Relaxed structures: P63/mmc Hf(10-11) on Fm-3m VH2(110)

4 cells of Hf(10-11) on 6 of VH2(110), with [11-2-3] along [1-10]; the film is strained by +3.1% and −1.4% in the plane and −0.6% along its normal. The learned potential PET-MAD placed the film on the substrate, for up to three pairs of terminations. DFT then relaxed up to 6 Å on each side of the interface, with the rest of the substrate held and the rest of the film rigid, and the same atoms of each slab alone.

The interface (H84Hf40V42), relaxed in r2SCAN+rVV10:
166
Lattice="-5.9139 0 0 -2.9569 -12.5453 0 0 0 34.56" pbc="T T F"
H -7.384 -11.543 6.938
H -4.427 -11.543 6.938
H -7.381 -9.382 6.935
H -4.424 -9.382 6.935
H -7.384 -7.362 6.938
H -4.427 -7.362 6.938
H -4.424 -5.2 6.935
H -1.467 -5.2 6.935
H -4.427 -3.18 6.938
H -1.47 -3.18 6.938
H -4.424 -1.019 6.935
H -1.467 -1.019 6.935
V -5.903 -8.373 7.361
V -2.946 -8.373 7.361
V -5.903 -4.191 7.361
V -2.946 -4.191 7.361
V -5.903 -0.009 7.361
V -2.946 -0.009 7.361
V -7.394 -10.456 8.428
V -4.437 -10.456 8.428
V -4.437 -6.274 8.428
V -1.48 -6.274 8.428
V -4.437 -2.093 8.428
V -1.48 -2.093 8.428
H -5.915 -11.402 8.575
H -2.958 -11.402 8.575
H -5.915 -9.514 8.581
H -2.958 -9.514 8.581
H -5.915 -7.22 8.575
H -2.958 -7.22 8.575
H -5.915 -5.332 8.581
H -2.958 -5.332 8.581
H -5.915 -3.038 8.575
H -2.958 -3.038 8.575
H -5.915 -1.151 8.581
H -2.958 -1.151 8.581
H -7.393 -11.484 9.958
H -4.436 -11.484 9.958
H -7.393 -9.429 9.958
H -4.436 -9.429 9.958
V -5.915 -8.363 9.969
V -2.958 -8.363 9.969
H -7.393 -7.302 9.958
H -4.436 -7.302 9.958
H -4.436 -5.247 9.958
H -1.479 -5.247 9.958
V -5.915 -4.182 9.969
V -2.958 -4.182 9.969
H -4.436 -3.12 9.958
H -1.479 -3.12 9.958
H -4.436 -1.065 9.958
H -1.479 -1.065 9.958
V -2.958 0 9.969
V -0.001 0 9.969
H -5.914 -11.5 11.422
H -2.957 -11.5 11.422
V -7.392 -10.454 11.422
V -4.435 -10.454 11.422
H -5.914 -9.409 11.422
H -2.957 -9.409 11.422
H -5.914 -7.318 11.422
H -2.957 -7.318 11.422
V -4.435 -6.273 11.422
V -1.479 -6.273 11.422
H -5.914 -5.227 11.422
H -2.957 -5.227 11.422
H -5.914 -3.136 11.422
H -2.957 -3.136 11.422
V -4.435 -2.091 11.422
V -1.478 -2.091 11.422
H -5.914 -1.045 11.422
H -2.957 -1.045 11.422
V -5.933 -12.541 12.888
H -7.423 -11.473 12.937
H -4.457 -11.489 12.91
H -7.386 -9.437 12.938
H -4.433 -9.414 12.904
V -5.909 -8.365 12.888
V -2.952 -8.368 12.889
H -7.381 -7.323 12.888
H -4.425 -7.319 12.885
H -4.421 -5.226 12.892
H -1.461 -5.216 12.88
V -5.899 -4.178 12.891
V -2.951 -4.183 12.889
H -4.427 -3.133 12.899
H -1.462 -3.131 12.904
H -1.505 -1.06 12.913
H -4.456 -1.046 12.895
V -0.019 -0.003 12.893
H -5.843 -7.299 14.339
H -2.893 -7.282 14.327
V -7.326 -6.257 14.348
H -2.892 -5.252 14.329
H -5.945 -1.091 14.346
H -5.96 -11.476 14.359
H -3.011 -11.451 14.374
V -4.493 -10.44 14.395
H -2.981 -9.452 14.358
H -5.954 -9.403 14.386
V -4.374 -6.272 14.354
H -5.844 -5.242 14.351
H -5.923 -3.158 14.4
H -2.969 -3.109 14.351
V -4.465 -2.094 14.373
V -1.494 -2.116 14.409
H -2.997 -1.076 14.357
V -7.421 -10.454 14.485
V -2.85 -8.369 15.748
V -0.166 -0.017 15.738
V -6.2 -12.538 15.781
V -5.81 -8.333 15.825
H -7.303 -7.319 15.815
V -2.762 -4.186 15.768
H -4.293 -7.276 15.927
H -4.273 -5.231 15.884
V -5.826 -4.24 15.854
H -4.346 -3.19 15.852
H -1.648 -1.024 15.911
H -4.633 -11.487 15.961
H -4.364 -9.406 15.955
H -1.358 -5.31 15.972
H -4.62 -1.152 16.027
H -1.336 -3.108 16.086
H -7.603 -11.505 16.184
H -7.323 -9.412 16.222
Hf -5.21 -10.28 17.595
Hf -6.802 -6.55 17.613
Hf -3.824 -6.143 17.655
Hf -4.417 -2.536 17.742
Hf -1.778 -0.742 17.972
Hf -1.5 -3.771 18.094
Hf -7.743 -12.116 18.238
Hf -2.326 -9.043 18.275
Hf -4.926 -8.001 19.945
Hf -5.417 -4.83 20.069
Hf -3.969 -11.113 20.192
Hf -6.136 -1.734 20.224
Hf -1.936 -7.003 20.496
Hf -6.889 -10.293 20.556
Hf -3.233 -0.929 20.6
Hf -2.537 -3.964 20.703
Hf -8.303 -12.347 22.557
Hf -3.128 -9.211 22.557
Hf -3.868 -6.074 22.557
Hf -4.607 -2.938 22.557
Hf -5.314 -11.47 22.976
Hf -6.053 -8.333 22.976
Hf -6.792 -5.197 22.976
Hf -1.617 -2.061 22.976
Hf -7.417 -10.426 24.954
Hf -2.242 -7.289 24.954
Hf -2.981 -4.153 24.954
Hf -3.72 -1.017 24.954
Hf -4.417 -9.506 25.443
Hf -5.156 -6.37 25.443
Hf -5.895 -3.234 25.443
Hf -0.721 -0.097 25.443
Hf -5.877 -11.683 27.293
Hf -6.616 -8.546 27.293
Hf -1.441 -5.41 27.293
Hf -2.181 -2.274 27.293
Hf -2.831 -10.751 27.677
Hf -3.57 -7.615 27.677
Hf -4.309 -4.478 27.677
Hf -5.048 -1.342 27.677

The strained slab of P63/mmc Hf(10-11) alone (Hf40), relaxed in r2SCAN+rVV10:
40
Lattice="-5.9139 0 0 -2.9569 -12.5453 0 0 0 23.04" pbc="T T F"
Hf -5.713 -9.93 6.597
Hf -6.452 -6.794 6.597
Hf -1.277 -3.657 6.597
Hf -2.017 -0.521 6.597
Hf -7.844 -12.124 6.998
Hf -2.67 -8.987 6.998
Hf -3.409 -5.851 6.998
Hf -4.148 -2.714 6.998
Hf -4.113 -11.184 8.881
Hf -4.852 -8.048 8.881
Hf -5.591 -4.912 8.881
Hf -6.33 -1.776 8.881
Hf -7.016 -10.259 9.311
Hf -1.841 -7.122 9.311
Hf -2.58 -3.986 9.311
Hf -3.319 -0.85 9.311
Hf -8.337 -12.342 11.307
Hf -3.162 -9.206 11.307
Hf -3.901 -6.07 11.307
Hf -4.64 -2.933 11.307
Hf -5.347 -11.465 11.726
Hf -6.086 -8.329 11.726
Hf -6.825 -5.192 11.726
Hf -1.651 -2.056 11.726
Hf -7.45 -10.421 13.704
Hf -2.276 -7.285 13.704
Hf -3.015 -4.148 13.704
Hf -3.754 -1.012 13.704
Hf -4.45 -9.501 14.193
Hf -5.19 -6.365 14.193
Hf -5.929 -3.229 14.193
Hf -0.754 -0.092 14.193
Hf -5.91 -11.678 16.043
Hf -6.65 -8.542 16.043
Hf -1.475 -5.405 16.043
Hf -2.214 -2.269 16.043
Hf -2.864 -10.746 16.427
Hf -3.603 -7.61 16.427
Hf -4.343 -4.474 16.427
Hf -5.082 -1.337 16.427
